Relaxed structures from a DFT study of AlH2(Me-amd) adsorbed on Ni(111)

They can include metastable forms and reference structures, such as a clean host or a free molecule. Learned potentials proposed many of the starting structures, and made any amorphous part.

A slab (AlC4H11N2Ni64, net moment 38.1 μB), relaxed in rev-vdW-DF2 with the first 32 atoms held:
82
Lattice="9.8909 0 0 -4.9455 8.5658 0 0 0 25" pbc="T T F"
Ni 0 0 6
Ni 2.473 0 6
Ni 4.946 0 6
Ni 7.418 0 6
Ni -1.236 2.141 6
Ni 1.236 2.141 6
Ni 3.709 2.141 6
Ni 6.182 2.141 6
Ni -2.473 4.283 6
Ni 0 4.283 6
Ni 2.473 4.283 6
Ni 4.946 4.283 6
Ni -3.709 6.424 6
Ni -1.236 6.424 6
Ni 1.236 6.424 6
Ni 3.709 6.424 6
Ni 0 1.428 8.019
Ni 2.473 1.428 8.019
Ni 4.946 1.428 8.019
Ni 7.418 1.428 8.019
Ni -1.236 3.569 8.019
Ni 1.236 3.569 8.019
Ni 3.709 3.569 8.019
Ni 6.182 3.569 8.019
Ni -2.473 5.71 8.019
Ni 0 5.71 8.019
Ni 2.473 5.71 8.019
Ni 4.946 5.71 8.019
Ni -3.709 7.852 8.019
Ni -1.236 7.852 8.019
Ni 1.236 7.852 8.019
Ni 3.709 7.852 8.019
Ni 1.262 0.714 9.989
Ni 3.721 0.705 10.025
Ni 8.617 0.705 10.038
Ni 0.004 2.842 10.029
Ni 2.482 2.854 10.026
Ni 4.959 2.852 10.031
Ni 7.422 2.859 10.029
Ni -1.23 4.992 10.031
Ni 1.25 4.996 10.032
Ni 3.719 4.985 10.008
Ni -2.478 7.128 10.049
Ni 0.006 7.13 10.027
Ni 4.953 7.123 10.028
Ni 6.203 0.699 10.067
Ni 6.183 5.005 10.062
Ni 2.48 7.164 10.075
Ni 0.022 0.086 11.897
Ni 2.483 0.015 12.026
Ni -1.234 2.147 12.03
Ni 1.253 2.144 12.019
Ni 3.724 2.115 12.015
Ni 6.207 2.135 12.016
Ni -2.454 4.266 12.036
Ni 0.008 4.27 12.028
Ni -1.215 6.411 12.032
Ni 1.22 6.413 12.025
Ni 3.67 6.358 12.019
Ni 0.014 8.551 12.01
Ni 2.462 4.246 12.053
Ni 4.95 4.243 12.063
Ni -3.653 6.414 12.168
Ni 2.539 8.528 12.51
H 3.663 4.997 12.986
H -3.531 6.389 13.738
Al 4.799 7.37 13.736
H 0.195 8.492 14.129
N 7.204 0.111 14.496
H 5.617 1.533 14.734
C 5.817 0.451 14.832
N 4.34 8.071 15.374
C 8.059 0.081 15.506
H 5.53 0.11 15.84
H -3.676 7.565 16.143
C -4.564 8.135 16.451
H 0.712 0.601 16.654
H 6.971 1.488 16.737
C 7.707 0.686 16.845
H 8.6 1.107 17.322
H 4.955 7.689 17.387
H 2.348 8.493 17.53

A slab (AlC4H11N2Ni64, net moment 38.4 μB), relaxed in rev-vdW-DF2 with the first 32 atoms held:
82
Lattice="9.8909 0 0 -4.9455 8.5658 0 0 0 25" pbc="T T F"
Ni 0 0 6
Ni 2.473 0 6
Ni 4.946 0 6
Ni 7.418 0 6
Ni -1.236 2.141 6
Ni 1.236 2.141 6
Ni 3.709 2.141 6
Ni 6.182 2.141 6
Ni -2.473 4.283 6
Ni 0 4.283 6
Ni 2.473 4.283 6
Ni 4.946 4.283 6
Ni -3.709 6.424 6
Ni -1.236 6.424 6
Ni 1.236 6.424 6
Ni 3.709 6.424 6
Ni 0 1.428 8.019
Ni 2.473 1.428 8.019
Ni 4.946 1.428 8.019
Ni 7.418 1.428 8.019
Ni -1.236 3.569 8.019
Ni 1.236 3.569 8.019
Ni 3.709 3.569 8.019
Ni 6.182 3.569 8.019
Ni -2.473 5.71 8.019
Ni 0 5.71 8.019
Ni 2.473 5.71 8.019
Ni 4.946 5.71 8.019
Ni -3.709 7.852 8.019
Ni -1.236 7.852 8.019
Ni 1.236 7.852 8.019
Ni 3.709 7.852 8.019
Ni 1.246 0.706 10.021
Ni 3.713 0.713 10.02
Ni 6.185 0.715 10.03
Ni 8.662 0.709 10.023
Ni 7.421 2.848 10.011
Ni 0.001 2.855 10.024
Ni 2.481 2.855 10.031
Ni 4.957 2.857 10.03
Ni -1.226 5.019 10.045
Ni 1.243 4.992 10.025
Ni 3.715 4.996 10.014
Ni 2.48 7.139 10.018
Ni 6.185 5.008 10.054
Ni -2.466 7.119 10.083
Ni -0.015 7.129 10.054
Ni 4.968 7.122 10.06
Ni -0.005 0.018 12.008
Ni 2.48 0.034 12.005
Ni 4.96 0.021 12.008
Ni 7.424 0.004 12.017
Ni -1.228 2.131 12.03
Ni 1.241 2.141 12.025
Ni 3.715 2.126 12.027
Ni -2.426 4.243 11.981
Ni 0.022 4.259 12.011
Ni 1.247 6.43 11.993
Ni 3.688 6.424 12.029
Ni 6.194 2.152 12.051
Ni 2.467 4.271 12.053
Ni 4.925 4.26 12.068
Ni -1.211 6.406 12.229
Ni -3.697 6.462 12.199
H 3.726 4.948 12.986
Al 6.295 4.529 13.958
N -1.263 6.602 14.163
H 0.756 6.079 14.305
N -3.584 6.533 14.261
H 4.216 6.615 14.455
C -2.366 6.87 14.826
C 0.023 6.683 14.863
H 0.4 7.72 14.893
H 5.028 8.123 14.904
C 5.103 7.024 14.96
H 6.317 3.952 15.452
H -0.037 6.276 15.885
H 5.078 6.703 16.015
C -2.352 7.508 16.187
H -3.034 8.37 16.195
H -1.355 7.863 16.461
H -2.704 6.804 16.959

A slab (AlC4H11N2Ni64, net moment 38.1 μB), relaxed in rev-vdW-DF2 with the first 32 atoms held:
82
Lattice="9.8909 0 0 -4.9455 8.5658 0 0 0 25" pbc="T T F"
Ni 0 0 6
Ni 2.473 0 6
Ni 4.946 0 6
Ni 7.418 0 6
Ni -1.236 2.141 6
Ni 1.236 2.141 6
Ni 3.709 2.141 6
Ni 6.182 2.141 6
Ni -2.473 4.283 6
Ni 0 4.283 6
Ni 2.473 4.283 6
Ni 4.946 4.283 6
Ni -3.709 6.424 6
Ni -1.236 6.424 6
Ni 1.236 6.424 6
Ni 3.709 6.424 6
Ni 0 1.428 8.019
Ni 2.473 1.428 8.019
Ni 4.946 1.428 8.019
Ni 7.418 1.428 8.019
Ni -1.236 3.569 8.019
Ni 1.236 3.569 8.019
Ni 3.709 3.569 8.019
Ni 6.182 3.569 8.019
Ni -2.473 5.71 8.019
Ni 0 5.71 8.019
Ni 2.473 5.71 8.019
Ni 4.946 5.71 8.019
Ni -3.709 7.852 8.019
Ni -1.236 7.852 8.019
Ni 1.236 7.852 8.019
Ni 3.709 7.852 8.019
Ni 1.23 0.725 9.989
Ni 3.723 0.717 10.028
Ni 6.193 0.717 10.008
Ni 8.657 0.711 10.025
Ni 2.489 2.844 10.05
Ni 0.007 2.86 10.024
Ni 7.421 2.857 10.031
Ni 1.246 4.996 10.029
Ni 3.716 4.991 10.031
Ni 6.183 4.987 10.03
Ni -2.44 7.099 10.041
Ni 2.473 7.139 10.03
Ni 4.963 7.136 10.03
Ni 4.944 2.839 10.062
Ni -1.228 5.012 10.067
Ni -0.018 7.119 10.073
Ni -2.553 8.529 11.899
Ni 1.223 2.13 12.025
Ni -1.213 2.152 12.013
Ni -2.471 4.295 12.016
Ni 0.013 4.29 12.011
Ni 2.479 4.292 12.031
Ni 4.958 4.291 12.036
Ni 1.265 6.401 12.027
Ni 3.726 6.423 12.026
Ni 6.184 6.409 12.033
Ni 0.087 8.547 12.015
Ni 4.942 8.563 12.018
Ni 6.224 2.151 12.063
Ni 2.517 8.559 12.052
Ni 3.695 2.178 12.169
Ni -1.23 6.486 12.516
H 6.21 0.661 12.987
Al 3.597 0.446 13.736
H 3.666 2.288 13.739
H -0.023 4.465 14.13
N -1.209 6.162 14.501
H -1.654 4.078 14.732
C -0.815 4.79 14.834
N -1.713 8.271 15.38
C -1.601 6.92 15.513
H -0.376 4.706 15.841
H 2.756 1.586 16.153
C 2.704 0.532 16.462
H 1.646 0.309 16.681
H -2.273 5.278 16.751
C -1.941 6.316 16.856
H -2.746 6.883 17.338
H 3.287 0.43 17.392
H -1.073 6.334 17.534

A slab (AlC4H11N2Ni64, net moment 38.5 μB), relaxed in rev-vdW-DF2 with the first 32 atoms held:
82
Lattice="9.8909 0 0 -4.9455 8.5658 0 0 0 25" pbc="T T F"
Ni 0 0 6
Ni 2.473 0 6
Ni 4.946 0 6
Ni 7.418 0 6
Ni -1.236 2.141 6
Ni 1.236 2.141 6
Ni 3.709 2.141 6
Ni 6.182 2.141 6
Ni -2.473 4.283 6
Ni 0 4.283 6
Ni 2.473 4.283 6
Ni 4.946 4.283 6
Ni -3.709 6.424 6
Ni -1.236 6.424 6
Ni 1.236 6.424 6
Ni 3.709 6.424 6
Ni 0 1.428 8.019
Ni 2.473 1.428 8.019
Ni 4.946 1.428 8.019
Ni 7.418 1.428 8.019
Ni -1.236 3.569 8.019
Ni 1.236 3.569 8.019
Ni 3.709 3.569 8.019
Ni 6.182 3.569 8.019
Ni -2.473 5.71 8.019
Ni 0 5.71 8.019
Ni 2.473 5.71 8.019
Ni 4.946 5.71 8.019
Ni -3.709 7.852 8.019
Ni -1.236 7.852 8.019
Ni 1.236 7.852 8.019
Ni 3.709 7.852 8.019
Ni 1.23 0.724 10.032
Ni 3.75 0.731 10.008
Ni 0.012 2.847 10.04
Ni 2.475 2.849 10.035
Ni 7.427 2.839 10.031
Ni 4.949 2.857 10.027
Ni -1.224 4.986 10.032
Ni 1.238 5 10.031
Ni 3.712 5 10.032
Ni 6.184 4.989 10.03
Ni -2.473 7.098 9.97
Ni 2.476 7.138 10.029
Ni 6.172 0.699 10.079
Ni 8.672 0.704 10.058
Ni -0.005 7.17 10.085
Ni 4.955 7.153 10.051
Ni -2.382 8.486 11.832
Ni 3.72 2.139 12.023
Ni 6.174 2.15 12.023
Ni 8.639 2.151 12.022
Ni -0.005 4.298 12.034
Ni 2.491 4.313 12.03
Ni 4.949 4.284 12.03
Ni 7.416 4.271 12.034
Ni -3.687 6.402 12.024
Ni -1.235 6.389 12.027
Ni 1.238 6.429 12.025
Ni 3.714 6.417 12.03
Ni 2.469 8.56 12.02
Ni 1.252 2.218 12.106
Ni 4.954 8.536 12.178
Ni 4.875 0.005 12.445
Al 1.708 0.645 13.744
H 1.286 2.443 13.652
H 4.973 8.469 13.758
H 6.902 0.398 14.12
N -0.081 8.549 14.44
H 1.674 7.405 14.93
C 1.325 8.451 14.868
N 2.64 0.168 15.273
C -0.98 8.439 15.41
H 6.455 0.398 15.827
H 0.766 0.462 16.172
C 1.755 0.055 16.44
H 0.334 7.298 16.701
H -3.354 7.576 16.753
C -0.538 7.955 16.777
H 2.119 0.635 17.302
H -1.338 7.391 17.268
H 4.673 0.231 17.437

A slab (AlC4H11N2Ni64, net moment 38.5 μB), relaxed in rev-vdW-DF2 with the first 32 atoms held:
82
Lattice="9.8909 0 0 -4.9455 8.5658 0 0 0 25" pbc="T T F"
Ni 0 0 6
Ni 2.473 0 6
Ni 4.946 0 6
Ni 7.418 0 6
Ni -1.236 2.141 6
Ni 1.236 2.141 6
Ni 3.709 2.141 6
Ni 6.182 2.141 6
Ni -2.473 4.283 6
Ni 0 4.283 6
Ni 2.473 4.283 6
Ni 4.946 4.283 6
Ni -3.709 6.424 6
Ni -1.236 6.424 6
Ni 1.236 6.424 6
Ni 3.709 6.424 6
Ni 0 1.428 8.019
Ni 2.473 1.428 8.019
Ni 4.946 1.428 8.019
Ni 7.418 1.428 8.019
Ni -1.236 3.569 8.019
Ni 1.236 3.569 8.019
Ni 3.709 3.569 8.019
Ni 6.182 3.569 8.019
Ni -2.473 5.71 8.019
Ni 0 5.71 8.019
Ni 2.473 5.71 8.019
Ni 4.946 5.71 8.019
Ni -3.709 7.852 8.019
Ni -1.236 7.852 8.019
Ni 1.236 7.852 8.019
Ni 3.709 7.852 8.019
Ni 1.23 0.724 10.032
Ni 3.75 0.731 10.008
Ni 0.012 2.847 10.041
Ni 2.475 2.849 10.035
Ni 7.428 2.838 10.031
Ni 4.949 2.857 10.027
Ni -1.224 4.986 10.032
Ni 1.238 4.999 10.031
Ni 3.712 4.999 10.032
Ni 6.184 4.988 10.03
Ni -2.473 7.098 9.97
Ni 2.476 7.138 10.029
Ni 6.172 0.699 10.079
Ni 8.672 0.704 10.058
Ni -0.005 7.17 10.084
Ni 4.955 7.152 10.051
Ni -2.382 8.487 11.831
Ni 3.72 2.139 12.024
Ni 6.174 2.15 12.023
Ni 8.639 2.151 12.022
Ni -0.005 4.298 12.034
Ni 2.49 4.312 12.03
Ni 4.949 4.284 12.03
Ni 7.416 4.271 12.034
Ni -3.687 6.402 12.023
Ni -1.236 6.389 12.026
Ni 1.238 6.428 12.025
Ni 3.714 6.416 12.03
Ni 2.469 8.559 12.02
Ni 1.252 2.216 12.109
Ni 4.953 8.536 12.176
Ni 4.875 0.004 12.441
Al 1.704 0.64 13.745
H 1.289 2.436 13.657
H 4.97 8.467 13.755
H 6.892 0.427 14.129
N -0.085 8.54 14.435
H 1.686 7.416 14.913
C 1.321 8.458 14.867
N 2.634 0.133 15.268
C -0.985 8.407 15.401
H 6.439 0.39 15.835
H 0.754 0.384 16.166
C -3.201 8.547 16.428
H 0.339 7.258 16.672
H -3.354 7.493 16.713
C -0.544 7.897 16.759
H -1.338 7.307 17.229
H 2.1 0.542 17.307
H 4.647 0.16 17.443
